Relaxed point defects in Sc3Ga5O12 (P-1)

Each is one defect in a periodic cell, named by the atoms that it adds and removes. Nearby atoms may have rearranged, and its site needn't be the most stable one. Unless it was free, the lattice is the bulk crystal's, which may come from another functional.

One O vacancy (Ga30O71Sc18, charge +2), loosely relaxed in r2SCAN:
119
Lattice="-5.6465 1.9553 8.1173 -6.8681 5.2445 -8.0703 -10.9139 -7.2754 -0.0021" pbc="T T T"
O -6.126 4.485 -6.993
Ga -10.948 2.629 -6.473
Ga -12.943 -0.14 -6.385
O -14.685 -1.026 -5.831
Sc -16.118 0.627 -5.754
Ga -18.138 -2.099 -5.665
O -9.298 2.425 -5.709
O -11.984 3.366 -5.095
O -17.621 -0.488 -4.916
O -9.842 -0.433 -4.934
O -12.579 0.46 -4.562
Sc -13.592 2.191 -4.589
Ga -14.601 -2.229 -4.412
Sc -5.764 2.258 -4.362
O -7.111 3.948 -4.268
O -15.319 1.274 -3.764
O -7.611 1.29 -3.799
Sc -8.948 2.999 -3.807
Ga -18.819 0.131 -3.635
Ga -11.024 0.189 -3.621
O -13.02 -2.475 -3.529
O -9.884 4.787 -3.521
O -15.792 -1.616 -3.114
O -10.577 1.899 -2.981
O -2.701 1.881 -2.945
Ga -15.254 0.001 -2.395
Ga -7.505 0.07 -2.402
O -5.411 2.779 -2.398
Sc -17.333 -2.725 -2.317
Sc -9.534 -2.701 -2.343
O -18.725 -1.069 -2.212
O -10.912 -0.999 -2.202
O -11.398 -3.632 -1.741
Ga -12.645 -1.98 -1.693
O -8.438 3.526 -1.705
O -16.035 3.574 -1.716
Ga -9.548 5.341 -1.7
Ga -14.675 -4.693 -1.595
O -21.431 -0.278 -1.601
O -13.607 -0.27 -1.625
O -5.896 -0.277 -1.573
Ga -10.581 2.506 -1.253
O -16.404 0.67 -1.093
O -8.693 0.795 -1.104
O -14.142 -3.026 -0.957
O -11.061 4.252 -1.007
Ga -11.294 -4.885 -0.376
O -16.921 -2.2 -0.392
O -9.073 -2.146 -0.427
O -13.808 5.086 -0.435
Sc -17.955 -0.443 -0.258
Ga -15.988 2.317 -0.339
Ga -8.023 2.354 -0.303
Sc -10.159 -0.479 -0.201
Sc -2.324 -0.34 -0.233
O -3.629 1.384 -0.165
O -19.256 1.311 -0.138
O -11.376 1.33 -0.103
O -19.818 -1.473 0.202
O -11.997 -1.448 0.217
O -4.18 -1.425 0.167
Ga -7.434 -2.388 0.315
Sc -21.112 0.284 0.34
Sc -13.278 0.323 0.298
Sc -5.439 0.319 0.333
O -9.666 -5.184 0.426
Ga -15.271 -2.429 0.399
O -14.328 2.065 0.41
Ga -12.193 4.777 0.387
O -6.45 2.079 0.464
O -9.371 2.949 0.88
O -12.41 -4.286 0.991
O -17.128 2.92 1.004
O -14.847 -0.767 1.119
O -7.031 -0.774 1.142
Ga -8.83 4.618 1.635
Ga -13.897 -5.33 1.729
O -7.36 -3.659 1.689
Ga -11.898 -2.629 1.664
O -17.616 0.158 1.664
O -9.792 0.182 1.704
O -2.005 0.251 1.662
O -15.151 -3.676 1.774
Ga -10.809 1.845 1.787
O -12.047 3.547 1.766
O -12.528 0.931 2.281
O -4.699 0.962 2.271
Ga -15.975 -0.11 2.449
Sc -13.922 2.602 2.351
Sc -6.073 2.648 2.395
O -18.128 -2.937 2.459
O -10.242 -2.842 2.457
Ga -8.157 -0.113 2.465
O -20.775 -1.913 2.985
O -12.935 -1.892 3.007
O -7.645 1.509 3.187
O -13.521 -4.823 3.554
O -10.412 2.437 3.555
Ga -12.432 -0.249 3.719
Ga -4.605 -0.222 3.689
Sc -14.49 -3.039 3.759
O -15.863 -1.356 3.823
O -7.963 -1.355 3.868
O -16.34 -4.015 4.323
Sc -17.707 -2.306 4.384
Sc -9.883 -2.328 4.41
Ga -8.83 2.219 4.427
O -10.834 -0.516 4.59
O -13.626 0.39 4.992
O -5.8 0.374 4.988
O -11.428 -3.472 5.154
O -14.124 -2.489 5.696
Sc -7.497 -0.503 5.744
Ga -5.288 2.029 5.706
O -8.792 1.025 5.877
Ga -10.527 0.02 6.408
Ga -12.498 -2.757 6.495
O -17.356 -4.589 7.004
O -11.939 -1.093 7.139

One Sc vacancy (Ga30O72Sc17, charge -3), relaxed in r2SCAN:
119
Lattice="-5.6465 1.9553 8.1173 -6.8681 5.2445 -8.0703 -10.9139 -7.2754 -0.0021" pbc="T T T"
O -6.105 4.554 -6.955
Ga -10.995 2.625 -6.428
Ga -12.976 -0.071 -6.344
O -13.962 1.62 -6.321
O -14.515 -1.15 -5.885
Ga -18.136 -2.033 -5.637
O -9.328 2.413 -5.64
O -11.98 3.381 -5.059
O -17.641 -0.476 -4.911
O -9.779 -0.463 -4.929
O -12.538 0.409 -4.493
Ga -14.603 -2.192 -4.423
Sc -13.616 2.155 -4.368
Sc -5.753 2.26 -4.343
O -7.113 3.929 -4.273
O -7.582 1.268 -3.791
Ga -18.793 0.131 -3.675
Sc -8.941 2.988 -3.709
Ga -10.966 0.166 -3.636
O -15.301 1.358 -3.581
O -13.04 -2.521 -3.503
O -9.927 4.76 -3.463
O -15.768 -1.627 -3.089
O -2.712 1.829 -2.964
O -10.452 1.809 -2.918
Ga -15.267 0.013 -2.392
Ga -7.452 0.018 -2.41
O -13.13 2.808 -2.399
O -5.393 2.791 -2.397
Sc -17.343 -2.703 -2.311
Sc -9.513 -2.735 -2.318
O -18.736 -1.045 -2.202
O -10.898 -1.03 -2.224
O -11.412 -3.636 -1.748
Ga -12.638 -1.994 -1.688
O -16.089 3.592 -1.687
O -8.281 3.601 -1.714
Ga -14.664 -4.726 -1.607
O -13.637 -0.333 -1.584
O -5.817 -0.287 -1.622
Ga -11.521 2.559 -1.596
Ga -9.542 5.321 -1.633
O -21.446 -0.307 -1.531
O -8.59 0.703 -1.104
O -14.134 -3.067 -0.951
O -6.339 -3.023 -0.987
O -16.397 0.642 -1.042
O -11.005 4.216 -0.911
O -9.05 -2.103 -0.463
O -16.903 -2.168 -0.393
Ga -15.982 2.312 -0.356
O -13.782 5.098 -0.374
Ga -11.245 -4.88 -0.339
Sc -10.142 -0.425 -0.257
Sc -2.349 -0.387 -0.28
Ga -8.188 2.351 -0.345
Sc -17.988 -0.41 -0.241
O -19.207 1.342 -0.185
O -11.443 1.364 -0.168
O -3.664 1.372 -0.165
O -9.541 -5.065 0.11
O -19.8 -1.459 0.219
O -11.995 -1.445 0.177
O -4.201 -1.429 0.201
Sc -13.274 0.302 0.312
Sc -5.508 0.302 0.315
Ga -7.492 -2.492 0.414
Ga -15.266 -2.439 0.382
Sc -21.122 0.489 0.437
O -14.338 2.036 0.444
Ga -12.14 4.869 0.412
O -6.561 2.055 0.454
O -12.418 -4.276 0.983
O -17.059 2.896 1.036
O -9.312 2.993 0.999
O -14.83 -0.801 1.139
O -7.076 -0.779 1.104
Ga -11.815 -2.631 1.643
O -17.567 0.201 1.648
O -2.023 0.231 1.637
O -9.782 0.306 1.603
Ga -13.898 -5.355 1.72
O -15.182 -3.698 1.746
Ga -10.801 1.929 1.722
Ga -8.799 4.664 1.658
O -12.05 3.584 1.77
O -10.187 -2.478 2.342
O -12.506 0.944 2.269
O -4.728 0.959 2.266
Sc -13.917 2.632 2.347
Ga -15.966 -0.116 2.443
Ga -8.205 -0.126 2.428
Sc -6.122 2.634 2.363
O -18.079 -2.887 2.464
O -12.967 -1.892 2.936
O -20.759 -1.929 3.027
O -7.671 1.511 3.159
O -13.556 -4.843 3.552
O -10.425 2.426 3.562
Sc -14.492 -3.044 3.714
Ga -12.4 -0.279 3.687
Ga -4.641 -0.217 3.715
O -15.872 -1.357 3.822
O -8.01 -1.304 3.827
Sc -9.839 -2.414 4.243
O -16.339 -4.018 4.323
Sc -17.704 -2.33 4.409
Ga -8.852 2.126 4.453
O -10.835 -0.545 4.579
O -13.611 0.361 4.961
O -5.814 0.436 5
O -11.438 -3.46 5.101
O -14.076 -2.477 5.604
Sc -7.362 -0.753 5.776
Ga -5.276 2.052 5.751
O -8.765 0.958 5.888
Ga -10.483 -0.049 6.399
Ga -12.467 -2.734 6.457
O -17.401 -4.567 7.004

One Sc vacancy (Ga30O72Sc17, charge -2, atomic moments summing to 0.8 μB), loosely relaxed in r2SCAN:
119
Lattice="-5.6465 1.9553 8.1173 -6.8681 5.2445 -8.0703 -10.9139 -7.2754 -0.0021" pbc="T T T"
O -6.098 4.55 -6.96
Ga -10.988 2.631 -6.429
Ga -12.975 -0.063 -6.35
O -13.979 1.617 -6.327
O -14.531 -1.148 -5.892
Ga -18.137 -2.066 -5.643
O -9.323 2.421 -5.64
O -11.983 3.38 -5.063
O -17.618 -0.473 -4.91
O -9.783 -0.46 -4.928
O -12.55 0.406 -4.496
Ga -14.606 -2.198 -4.427
Sc -13.614 2.159 -4.376
Sc -5.748 2.252 -4.344
O -7.11 3.939 -4.267
O -7.58 1.273 -3.789
Sc -8.947 2.983 -3.705
Ga -18.804 0.137 -3.647
Ga -10.975 0.168 -3.64
O -15.32 1.356 -3.594
O -13.052 -2.522 -3.502
O -9.921 4.766 -3.47
O -15.809 -1.599 -3.133
O -2.703 1.827 -2.962
O -10.457 1.809 -2.919
Ga -15.27 0.017 -2.39
Ga -7.447 0.025 -2.407
O -13.139 2.796 -2.402
O -5.381 2.794 -2.4
Sc -17.346 -2.724 -2.294
Sc -9.512 -2.72 -2.321
O -18.729 -1.048 -2.206
O -10.907 -1.03 -2.224
O -11.41 -3.634 -1.749
Ga -12.642 -1.99 -1.692
O -8.281 3.604 -1.711
Ga -14.656 -4.727 -1.608
O -13.648 -0.337 -1.584
O -5.81 -0.281 -1.625
Ga -11.528 2.554 -1.597
Ga -9.545 5.313 -1.639
O -21.444 -0.302 -1.536
O -8.589 0.703 -1.101
O -6.334 -3.016 -0.991
O -16.4 0.649 -1.045
O -14.129 -3.067 -0.948
O -11.007 4.214 -0.918
O -9.058 -2.108 -0.455
Ga -11.269 -4.876 -0.357
O -16.893 -2.162 -0.394
Ga -15.981 2.318 -0.352
O -13.78 5.098 -0.376
Sc -10.141 -0.418 -0.266
Sc -2.347 -0.389 -0.283
Ga -8.186 2.35 -0.344
Sc -17.979 -0.41 -0.237
O -19.216 1.34 -0.186
O -11.442 1.362 -0.165
O -3.65 1.375 -0.162
O -9.557 -5.06 0.145
O -19.801 -1.457 0.217
O -11.999 -1.443 0.179
O -4.193 -1.425 0.199
Sc -13.28 0.312 0.312
Sc -5.502 0.307 0.311
Ga -7.485 -2.482 0.409
Ga -15.259 -2.435 0.388
Sc -21.1 0.449 0.43
O -14.339 2.044 0.444
O -6.553 2.061 0.447
Ga -12.14 4.857 0.41
O -12.396 -4.292 1.008
O -17.064 2.904 1.034
O -9.313 2.982 1
O -14.827 -0.797 1.145
O -7.068 -0.774 1.1
Ga -11.85 -2.62 1.635
O -2.005 0.243 1.639
O -9.794 0.273 1.62
Ga -13.908 -5.357 1.719
O -17.576 0.204 1.653
Ga -10.801 1.92 1.724
Ga -8.801 4.655 1.655
O -15.168 -3.696 1.752
O -12.048 3.583 1.774
O -10.2 -2.522 2.339
O -12.508 0.945 2.269
O -4.721 0.96 2.265
Sc -13.919 2.634 2.349
Ga -15.969 -0.112 2.445
Ga -8.192 -0.117 2.425
Sc -6.12 2.637 2.356
O -18.077 -2.884 2.457
O -20.76 -1.928 3.02
O -12.959 -1.894 2.955
O -7.665 1.516 3.155
O -13.536 -4.84 3.548
O -10.421 2.422 3.562
Sc -14.497 -3.043 3.724
Ga -12.403 -0.267 3.692
Ga -4.638 -0.221 3.71
O -15.869 -1.356 3.824
O -8.018 -1.307 3.821
O -16.335 -4.018 4.32
Sc -9.83 -2.4 4.286
Sc -17.705 -2.329 4.399
Ga -8.847 2.127 4.452
O -10.834 -0.547 4.575
O -13.61 0.366 4.968
O -5.812 0.428 4.995
O -11.436 -3.455 5.105
O -14.095 -2.489 5.634
Ga -5.276 2.043 5.737
Sc -7.357 -0.753 5.774
O -8.758 0.956 5.887
O -9.223 -1.657 6.376
Ga -10.479 -0.038 6.399
Ga -12.467 -2.726 6.462
O -17.382 -4.57 7.007

One Ga vacancy (Ga29O72Sc18, charge -3), relaxed in r2SCAN:
119
Lattice="-5.6465 1.9553 8.1173 -6.8681 5.2445 -8.0703 -10.9139 -7.2754 -0.0021" pbc="T T T"
O -6.121 4.498 -7.006
Ga -10.918 2.623 -6.468
O -14.977 -1.112 -5.842
Sc -16.011 0.646 -5.773
Ga -18.102 -2.075 -5.669
O -9.255 2.463 -5.643
O -11.966 3.352 -5.113
O -9.831 -0.468 -4.94
O -17.655 -0.445 -4.941
Ga -14.542 -2.151 -4.445
Sc -13.523 2.094 -4.423
Sc -5.718 2.29 -4.367
O -7.077 3.957 -4.279
O -12.711 0.373 -4.195
O -15.419 1.256 -3.752
O -7.552 1.281 -3.793
Ga -11.041 0.157 -3.656
Sc -8.91 2.978 -3.701
Ga -18.808 0.152 -3.629
O -13.039 -2.532 -3.472
O -9.915 4.742 -3.503
O -15.738 -1.598 -3.092
O -10.429 1.796 -2.932
O -2.674 1.837 -2.946
Ga -15.24 0.035 -2.375
Ga -7.435 0.055 -2.404
O -13.164 2.779 -2.414
O -5.367 2.8 -2.413
Sc -17.306 -2.67 -2.298
Sc -9.517 -2.696 -2.32
O -18.73 -1.071 -2.241
O -10.901 -1.032 -2.202
O -11.386 -3.644 -1.733
Ga -12.637 -1.978 -1.677
O -8.258 3.604 -1.722
Ga -9.523 5.279 -1.668
Ga -14.642 -4.688 -1.618
O -21.475 -0.37 -1.592
O -5.801 -0.271 -1.629
Ga -11.538 2.518 -1.632
O -13.651 -0.336 -1.525
O -8.562 0.722 -1.085
O -6.313 -3.007 -0.98
O -16.366 0.695 -1.043
O -11.012 4.177 -0.955
O -14.115 -3.048 -0.919
Ga -11.29 -4.898 -0.37
O -16.886 -2.155 -0.41
O -9.054 -2.086 -0.441
O -19.336 1.192 -0.364
O -13.785 5.083 -0.407
Sc -10.137 -0.389 -0.284
Sc -2.323 -0.388 -0.29
Ga -15.969 2.36 -0.31
Ga -8.156 2.377 -0.342
Sc -17.977 -0.33 -0.151
O -11.431 1.36 -0.165
O -3.623 1.395 -0.18
O -19.817 -1.491 0.197
O -11.968 -1.441 0.214
O -4.166 -1.383 0.182
Sc -21.043 0.342 0.343
Sc -13.281 0.318 0.344
Sc -5.456 0.354 0.286
O -9.652 -5.134 0.372
Ga -15.275 -2.401 0.399
Ga -7.431 -2.387 0.379
O -14.29 2.067 0.442
O -6.518 2.093 0.437
Ga -12.147 4.808 0.38
O -12.428 -4.28 0.972
O -17.014 2.963 1.02
O -9.297 2.977 0.999
O -7.021 -0.702 1.094
O -14.811 -0.782 1.183
Ga -11.898 -2.625 1.648
O -9.799 0.238 1.638
O -1.975 0.26 1.619
Ga -13.889 -5.346 1.719
Ga -10.788 1.92 1.727
Ga -8.764 4.659 1.653
O -15.156 -3.677 1.762
O -7.526 -3.451 1.817
O -17.679 -0.225 1.753
O -12.036 3.568 1.769
O -12.5 0.958 2.285
O -4.687 0.955 2.252
O -10.284 -2.83 2.444
Ga -16.047 -0.129 2.447
Ga -8.172 -0.108 2.426
Sc -13.935 2.631 2.363
Sc -6.09 2.626 2.362
O -18.085 -2.968 2.489
O -20.699 -1.915 3.026
O -12.953 -1.878 2.98
O -7.653 1.518 3.154
O -13.526 -4.819 3.546
O -10.401 2.441 3.557
Ga -4.623 -0.255 3.673
Ga -12.429 -0.244 3.702
Sc -14.496 -3.032 3.753
O -8.056 -1.302 3.821
O -15.843 -1.362 3.86
O -16.322 -4.025 4.319
Sc -17.69 -2.316 4.378
Sc -9.86 -2.311 4.354
Ga -8.828 2.153 4.445
O -10.851 -0.506 4.578
O -5.818 0.401 4.936
O -13.612 0.396 4.983
O -11.436 -3.425 5.097
O -14.102 -2.466 5.666
Sc -7.348 -0.762 5.741
Ga -5.29 2.005 5.698
O -8.748 0.968 5.871
O -9.212 -1.653 6.346
Ga -10.457 -0.013 6.412
Ga -12.465 -2.733 6.487
O -17.359 -4.585 6.985

One Ga vacancy (Ga29O72Sc18, charge -2, atomic moments summing to 0.8 μB), loosely relaxed in r2SCAN:
119
Lattice="-5.6465 1.9553 8.1173 -6.8681 5.2445 -8.0703 -10.9139 -7.2754 -0.0021" pbc="T T T"
O -6.119 4.499 -6.998
Ga -10.915 2.646 -6.463
O -14.961 -1.115 -5.834
Sc -16.017 0.635 -5.766
Ga -18.109 -2.08 -5.665
O -9.266 2.45 -5.645
O -11.971 3.357 -5.11
O -9.851 -0.451 -4.971
O -17.652 -0.453 -4.936
Ga -14.561 -2.172 -4.436
Sc -13.554 2.154 -4.426
Sc -5.722 2.281 -4.36
O -7.082 3.951 -4.274
O -12.702 0.356 -4.231
O -15.406 1.257 -3.751
O -7.562 1.276 -3.794
Sc -8.912 2.98 -3.699
Ga -18.81 0.147 -3.631
Ga -11.01 0.156 -3.647
O -13.035 -2.526 -3.484
O -9.914 4.742 -3.501
O -15.746 -1.603 -3.085
O -10.448 1.801 -2.939
O -2.675 1.837 -2.949
Ga -15.248 0.029 -2.377
Ga -7.438 0.051 -2.403
O -13.168 2.771 -2.421
O -5.37 2.795 -2.408
Sc -17.309 -2.685 -2.294
Sc -9.512 -2.705 -2.314
O -18.725 -1.069 -2.232
O -10.899 -1.031 -2.21
O -11.384 -3.643 -1.733
Ga -12.636 -1.983 -1.682
O -8.265 3.604 -1.721
Ga -9.527 5.278 -1.666
Ga -14.641 -4.691 -1.618
O -21.464 -0.362 -1.589
O -13.629 -0.313 -1.566
O -5.809 -0.28 -1.623
Ga -11.542 2.528 -1.624
O -8.569 0.722 -1.088
O -6.291 -3.026 -0.953
O -16.373 0.692 -1.043
O -11.015 4.183 -0.95
O -14.117 -3.043 -0.93
Ga -11.285 -4.898 -0.367
O -16.89 -2.144 -0.401
O -9.049 -2.089 -0.44
O -13.789 5.08 -0.398
Sc -10.135 -0.391 -0.278
Sc -2.319 -0.381 -0.291
O -19.32 1.195 -0.35
Ga -15.965 2.356 -0.323
Ga -8.159 2.374 -0.341
Sc -17.991 -0.339 -0.197
O -11.432 1.36 -0.167
O -3.623 1.393 -0.18
O -19.81 -1.489 0.204
O -11.973 -1.439 0.206
O -4.167 -1.388 0.182
Sc -13.274 0.321 0.331
Sc -5.458 0.359 0.287
O -9.645 -5.136 0.377
Ga -15.272 -2.41 0.394
Ga -7.43 -2.386 0.381
Sc -21.049 0.335 0.353
O -14.305 2.065 0.445
O -6.521 2.095 0.439
Ga -12.148 4.811 0.387
O -12.426 -4.281 0.971
O -17.034 2.971 1.015
O -9.298 2.973 1.003
O -7.02 -0.706 1.1
O -14.815 -0.779 1.162
Ga -11.895 -2.625 1.643
O -9.801 0.235 1.641
O -1.98 0.255 1.623
Ga -13.889 -5.347 1.719
Ga -10.788 1.917 1.73
Ga -8.77 4.65 1.656
O -15.155 -3.675 1.762
O -7.504 -3.462 1.822
O -17.669 -0.191 1.761
O -12.037 3.566 1.771
O -12.506 0.952 2.277
O -4.692 0.96 2.251
O -10.278 -2.834 2.441
Ga -8.171 -0.099 2.426
Sc -13.916 2.635 2.36
Sc -6.09 2.636 2.361
O -18.068 -2.929 2.474
Ga -16.01 -0.139 2.452
O -20.708 -1.928 3.029
O -12.954 -1.879 2.974
O -7.653 1.526 3.155
O -13.526 -4.825 3.547
O -10.408 2.432 3.561
Ga -12.43 -0.246 3.698
Ga -4.62 -0.243 3.676
Sc -14.491 -3.04 3.752
O -8.054 -1.3 3.823
O -15.84 -1.36 3.857
O -16.322 -4.022 4.318
Sc -17.69 -2.321 4.388
Sc -9.867 -2.312 4.353
Ga -8.832 2.152 4.447
O -10.859 -0.514 4.586
O -5.815 0.402 4.944
O -13.621 0.396 4.974
O -11.432 -3.433 5.103
O -14.096 -2.468 5.667
Ga -5.282 2.01 5.701
Sc -7.345 -0.751 5.752
O -8.75 0.964 5.872
O -9.214 -1.655 6.352
Ga -10.457 -0.009 6.411
Ga -12.464 -2.736 6.486
O -17.354 -4.584 6.988

One interstitial O atom (Ga30O73Sc18, charge -2), loosely relaxed in r2SCAN:
121
Lattice="-5.6465 1.9553 8.1173 -6.8681 5.2445 -8.0703 -10.9139 -7.2754 -0.0021" pbc="T T T"
O -11.483 1.059 -7.153
O -6.138 4.491 -6.955
Ga -12.934 -0.039 -6.386
Ga -10.68 2.672 -6.355
O -8.719 3.178 -5.996
O -14.678 -1.051 -5.842
Sc -16.133 0.564 -5.718
Ga -7.438 4.956 -5.668
O -11.969 3.416 -5.148
O -17.674 -0.611 -4.967
O -10.035 1.557 -4.972
O -12.561 0.423 -4.539
Ga -14.615 -2.23 -4.409
Sc -13.511 2.218 -4.41
Sc -5.751 2.241 -4.337
O -7.048 3.925 -4.169
Ga -10.851 0.285 -3.776
O -15.384 1.233 -3.792
O -7.546 1.255 -3.763
Sc -8.98 2.915 -3.794
Ga -18.808 0.088 -3.684
O -13.037 -2.531 -3.529
O -9.91 4.748 -3.512
O -15.776 -1.598 -3.102
O -10.376 1.763 -2.624
O -13.163 2.764 -2.452
Sc -9.539 -2.663 -2.369
Ga -15.246 0.026 -2.39
Ga -7.391 0.031 -2.381
O -5.371 2.784 -2.397
Sc -17.344 -2.741 -2.3
O -10.918 -0.998 -2.288
O -18.738 -1.05 -2.208
O -11.389 -3.642 -1.743
Ga -12.621 -1.948 -1.727
O -16.082 3.56 -1.734
O -8.291 3.608 -1.71
Ga -9.546 5.236 -1.67
Ga -14.643 -4.722 -1.631
O -21.438 -0.338 -1.585
O -13.635 -0.291 -1.582
O -5.752 -0.286 -1.615
Ga -11.573 2.567 -1.542
O -16.402 0.684 -1.086
O -14.122 -3.043 -0.998
O -8.485 0.651 -1.023
O -11.043 4.227 -0.893
O -13.74 5.099 -0.526
Ga -11.3 -4.896 -0.358
O -16.911 -2.154 -0.381
O -9.119 -2.119 -0.433
Sc -10.171 -0.34 -0.367
Ga -8.174 2.35 -0.361
Sc -17.975 -0.416 -0.274
Sc -2.329 -0.416 -0.268
Ga -16.011 2.339 -0.33
O -19.27 1.325 -0.153
O -3.659 1.389 -0.203
O -11.505 1.374 -0.101
O -19.804 -1.47 0.225
O -11.988 -1.402 0.18
O -4.143 -1.439 0.201
Ga -15.258 -2.451 0.344
Ga -7.477 -2.434 0.347
Sc -13.312 0.337 0.349
Sc -5.458 0.31 0.315
O -9.66 -5.189 0.415
Sc -21.133 0.261 0.35
O -6.536 2.064 0.438
O -14.377 2.086 0.474
Ga -12.229 4.793 0.456
O -12.435 -4.198 0.939
O -9.307 2.938 1.004
O -14.847 -0.825 1.107
O -7.038 -0.792 1.104
O -1.989 0.454 1.514
Ga -11.878 -2.569 1.62
O -17.598 0.22 1.633
O -9.84 0.2 1.611
Ga -13.92 -5.264 1.67
O -15.168 -3.678 1.74
O -7.377 -3.686 1.722
Ga -10.825 1.888 1.743
Ga -8.805 4.612 1.653
O -12.031 3.528 1.796
O -4.712 0.992 2.239
O -12.546 0.949 2.301
Sc -6.123 2.633 2.339
O -10.27 -2.896 2.441
Ga -15.999 -0.211 2.431
Ga -8.207 -0.12 2.379
Sc -13.974 2.671 2.406
O -18.082 -2.889 2.456
O -20.76 -1.927 2.997
O -12.945 -1.885 2.981
O -7.673 1.492 3.133
O -15.265 1.184 3.295
O -13.528 -4.826 3.532
O -10.42 2.397 3.568
Ga -12.441 -0.241 3.714
Ga -4.609 -0.205 3.656
Sc -14.498 -3.059 3.754
O -15.89 -1.452 3.818
O -8.059 -1.354 3.764
O -16.334 -4.054 4.302
Sc -17.701 -2.361 4.409
Sc -9.881 -2.33 4.368
Ga -8.847 2.108 4.441
O -10.844 -0.543 4.576
O -5.804 0.408 4.931
O -11.447 -3.493 5.121
O -13.521 0.326 5.102
O -8.347 3.764 5.136
O -14.137 -2.494 5.68
Sc -7.354 -0.732 5.706
Ga -5.29 2.005 5.706
O -8.748 0.933 5.863
Ga -10.459 -0.034 6.429
Ga -12.498 -2.751 6.468
O -17.357 -4.578 6.98
O -11.97 -1.088 7.129

One interstitial O atom (Ga30O73Sc18, charge -1, atomic moments summing to 0.9 μB), relaxed in r2SCAN:
121
Lattice="-5.6465 1.9553 8.1173 -6.8681 5.2445 -8.0703 -10.9139 -7.2754 -0.0021" pbc="T T T"
O -6.104 4.502 -6.946
Ga -12.942 -0.067 -6.38
Ga -10.87 2.645 -6.42
O -8.997 3.103 -5.972
O -14.67 -1.039 -5.837
Sc -16.081 0.635 -5.746
Ga -18.174 -2.124 -5.638
O -9.975 1.563 -5.079
O -12.002 3.402 -5.123
O -17.616 -0.494 -4.921
O -12.53 0.438 -4.551
Ga -14.595 -2.234 -4.414
Sc -13.524 2.212 -4.363
Sc -5.75 2.245 -4.353
O -7.086 3.945 -4.24
O -15.375 1.239 -3.787
O -7.559 1.274 -3.784
Sc -8.998 2.934 -3.781
Ga -10.875 0.24 -3.73
Ga -18.808 0.135 -3.646
O -13.021 -2.526 -3.533
O -9.927 4.744 -3.503
O -15.778 -1.617 -3.118
O -10.423 1.774 -2.708
Sc -9.53 -2.677 -2.358
Ga -15.253 0.006 -2.403
Ga -7.412 0.044 -2.4
O -13.175 2.761 -2.414
O -5.373 2.785 -2.412
Sc -17.347 -2.747 -2.312
O -10.918 -1.007 -2.259
O -18.733 -1.051 -2.215
O -11.387 -3.648 -1.74
Ga -12.624 -1.968 -1.72
O -16.08 3.569 -1.723
O -8.293 3.6 -1.731
Ga -9.54 5.244 -1.676
Ga -14.647 -4.728 -1.629
O -21.441 -0.341 -1.583
O -13.636 -0.306 -1.596
O -5.769 -0.26 -1.637
Ga -11.571 2.552 -1.539
O -16.402 0.671 -1.099
O -8.524 0.664 -1.051
O -14.119 -3.057 -0.988
O -11.027 4.215 -0.906
O -13.744 5.105 -0.461
Ga -11.295 -4.899 -0.362
O -16.903 -2.168 -0.399
O -9.111 -2.136 -0.421
Ga -8.18 2.35 -0.366
Sc -17.962 -0.43 -0.274
Sc -10.161 -0.374 -0.325
Sc -2.337 -0.407 -0.269
Ga -16.006 2.323 -0.346
O -19.264 1.324 -0.157
O -3.637 1.381 -0.187
O -11.49 1.361 -0.105
O -19.798 -1.473 0.217
O -11.994 -1.424 0.187
O -4.187 -1.425 0.172
Sc -21.103 0.28 0.334
Sc -13.311 0.308 0.331
Sc -5.473 0.333 0.292
O -9.658 -5.189 0.42
Ga -15.257 -2.467 0.354
Ga -7.464 -2.416 0.354
O -6.54 2.079 0.43
Ga -12.175 4.81 0.435
O -14.384 2.053 0.474
O -17.171 2.978 0.93
O -12.421 -4.242 0.965
O -9.312 2.947 0.995
O -14.853 -0.831 1.113
O -7.036 -0.772 1.105
Ga -11.885 -2.592 1.629
O -17.604 0.202 1.637
O -9.825 0.204 1.627
O -1.94 0.364 1.569
Ga -8.791 4.613 1.65
Ga -13.904 -5.312 1.689
O -15.155 -3.695 1.747
O -7.351 -3.667 1.731
Ga -10.812 1.886 1.738
O -12.059 3.544 1.786
O -4.699 0.975 2.234
O -12.539 0.931 2.292
Sc -6.114 2.636 2.339
O -10.256 -2.857 2.436
Ga -16.006 -0.218 2.437
Ga -8.192 -0.114 2.403
Sc -13.94 2.594 2.391
O -18.068 -2.885 2.453
O -20.754 -1.925 2.989
O -12.943 -1.897 2.988
O -7.665 1.504 3.14
O -15.309 1.21 3.307
O -13.518 -4.84 3.538
O -10.418 2.41 3.556
Ga -12.435 -0.254 3.715
Ga -4.621 -0.209 3.661
Sc -14.497 -3.067 3.755
O -15.879 -1.447 3.825
O -8.044 -1.346 3.789
O -16.332 -4.056 4.304
Sc -17.696 -2.364 4.41
Sc -9.872 -2.313 4.374
Ga -8.847 2.114 4.441
O -10.835 -0.526 4.571
O -5.809 0.401 4.946
O -11.438 -3.459 5.137
O -13.536 0.336 5.079
O -8.346 3.766 5.141
O -14.135 -2.503 5.686
Sc -7.353 -0.728 5.741
Ga -5.292 2.004 5.708
O -8.746 0.94 5.869
Ga -10.47 -0.013 6.414
Ga -12.495 -2.73 6.481
O -17.355 -4.587 6.993
O -11.976 -1.063 7.123
